Relaxed surfaces of ZnSn3O4 (Fm-3m)

Miller indices refer to the conventional cell with roughly a = 10.2 Å. A slab's termination, or an adsorbate's site, needn't be the most stable one. Unless it was free, the lattice is the bulk crystal's, which may come from another functional.

A (111) slab (16 O, 12 Sn and 4 Zn atoms), relaxed in r2SCAN:
32
Lattice="7.1402 0 0 -3.5701 6.1836 0 0 0 24.8351" pbc="T T F"
O 3.57 2.061 7.486
Sn 1.821 1.051 8.016
Sn 5.319 1.051 8.016
Sn 3.57 4.081 8.016
Zn 0 4.122 8.542
O -1.618 3.188 8.736
O 1.618 3.188 8.736
O 0 5.991 8.736
O 1.65 0.953 10.273
O 5.49 0.953 10.273
O 3.57 4.278 10.273
Zn 0 0 10.91
Sn 3.57 0.047 10.963
Sn 1.826 3.068 10.963
Sn 5.314 3.068 10.963
O 3.57 2.061 11.897
O 0 0 12.939
Sn 0 2.014 13.872
Zn 3.57 2.061 13.925
Sn -1.826 5.177 13.872
Sn 1.826 5.177 13.872
O 1.92 1.108 14.562
O 5.22 1.108 14.562
O 3.57 3.967 14.562
O 0 2.254 16.099
O -1.618 5.057 16.099
O 1.618 5.057 16.099
Zn 0 4.122 16.293
Sn 1.749 1.01 16.819
Sn 5.391 1.01 16.819
Sn 3.57 4.164 16.819
O 0 0 17.349

A (331) slab (40 O, 30 Sn and 10 Zn atoms), relaxed in r2SCAN with the first 38 atoms held:
80
Lattice="7.1402 0 0 3.5701 15.5617 0 0 0 27.9274" pbc="T T F"
O 5.211 14.432 11.334
O 9.069 14.432 11.334
O 3.57 6.486 11.521
O 7.14 4.161 11.773
O 5.211 11.777 11.96
O 9.069 11.777 11.96
Sn 1.766 2.871 12.245
Sn 5.375 2.871 12.245
Zn 3.57 10.648 12.226
Sn 7.14 10.674 12.22
O 7.14 1.506 12.399
O 7.14 14.875 13.212
Zn 3.57 5.733 13.385
Sn 7.14 5.706 13.391
Sn 5.375 13.51 13.366
Sn 8.906 13.51 13.366
O 1.929 4.604 13.651
O 5.211 4.604 13.651
O 7.14 12.22 13.838
O 3.57 9.895 14.09
O 1.929 1.949 14.277
O 5.211 1.949 14.277
Zn 3.57 0.819 14.543
Sn 7.14 0.846 14.537
Sn 5.336 8.604 14.562
Sn 8.945 8.604 14.562
O 3.57 7.239 14.716
O 7.14 5.046 15.528
Sn 1.766 3.681 15.682
Sn 5.375 3.681 15.682
Sn 3.57 11.44 15.707
Zn 7.14 11.467 15.701
O 5.499 10.337 15.967
O 8.781 10.337 15.967
O 7.14 2.391 16.154
O 3.57 0.066 16.406
O 5.499 7.682 16.593
O 8.781 7.682 16.593
O 3.57 8.165 7.203
Sn 1.898 6.882 7.453
Sn 5.242 6.882 7.453
O 3.57 5.65 7.879
Sn 3.57 9.748 8.545
O 5.474 8.624 8.97
O 8.807 8.624 8.97
Zn 7.14 9.501 9.167
O 1.656 5.995 9.656
O 5.485 5.995 9.656
Sn 3.57 4.85 9.779
O 7.14 13.76 9.814
Sn 5.388 12.638 9.89
Sn 8.892 12.638 9.89
O 7.14 11.181 10.062
Zn 7.14 5.302 10.202
O 3.57 9.159 10.862
Sn 1.878 7.768 11.018
Sn 5.263 7.768 11.018
Sn 7.14 15.493 10.994
Zn 3.57 15.353 11.514
Zn 7.14 6.761 16.414
Sn 3.57 6.621 16.934
Sn 5.448 14.346 16.91
Sn 8.833 14.346 16.91
O 7.14 12.955 17.066
Zn 7.14 1.25 17.726
O 3.57 10.933 17.865
Sn 5.322 9.476 18.037
Sn 8.958 9.476 18.037
Sn 3.57 1.702 18.149
O 3.57 8.354 18.113
O 1.656 0.557 18.271
O 5.485 0.557 18.271
Zn 3.57 12.613 18.76
O 5.236 13.49 18.958
O 9.044 13.49 18.958
Sn 7.14 12.366 19.383
O 3.57 0.902 20.048
Sn 5.468 15.233 20.474
Sn 8.813 15.233 20.474
O 7.14 13.949 20.724

A (110) slab (24 O, 18 Sn and 6 Zn atoms), relaxed in r2SCAN:
48
Lattice="7.1402 0 0 0 10.0978 0 0 0 25.2783" pbc="T T F"
Sn 1.68 0 7.177
Sn 5.46 0 7.177
O 0 1.295 7.28
O 0 8.803 7.28
Sn 0 2.528 8.932
Sn 0 7.57 8.932
O 1.932 1.378 9.076
O 5.208 1.378 9.076
O 1.932 8.72 9.076
O 5.208 8.72 9.076
Zn 3.57 2.23 9.478
Zn 3.57 7.868 9.478
O 3.57 3.722 10.713
O 3.57 6.376 10.713
Sn 1.705 0 10.824
Sn 5.435 0 10.824
Sn 1.749 5.049 10.863
Sn 5.391 5.049 10.863
O 0 1.382 10.977
O 0 8.716 10.977
Zn 0 2.507 12.639
Sn 3.57 2.579 12.639
O 1.639 3.688 12.639
O 5.501 3.688 12.639
O 1.639 6.409 12.639
O 5.501 6.409 12.639
Sn 3.57 7.519 12.639
Zn 0 7.591 12.639
O 0 1.382 14.301
O 0 8.716 14.301
Sn 1.749 5.049 14.415
Sn 5.391 5.049 14.415
Sn 1.705 0 14.455
Sn 5.435 0 14.455
O 3.57 3.722 14.565
O 3.57 6.376 14.565
Zn 3.57 2.23 15.8
Zn 3.57 7.868 15.8
O 1.932 1.378 16.202
O 5.208 1.378 16.202
O 1.932 8.72 16.202
O 5.208 8.72 16.202
Sn 0 2.528 16.346
Sn 0 7.57 16.346
O 0 1.295 17.998
O 0 8.803 17.998
Sn 1.68 0 18.101
Sn 5.46 0 18.101
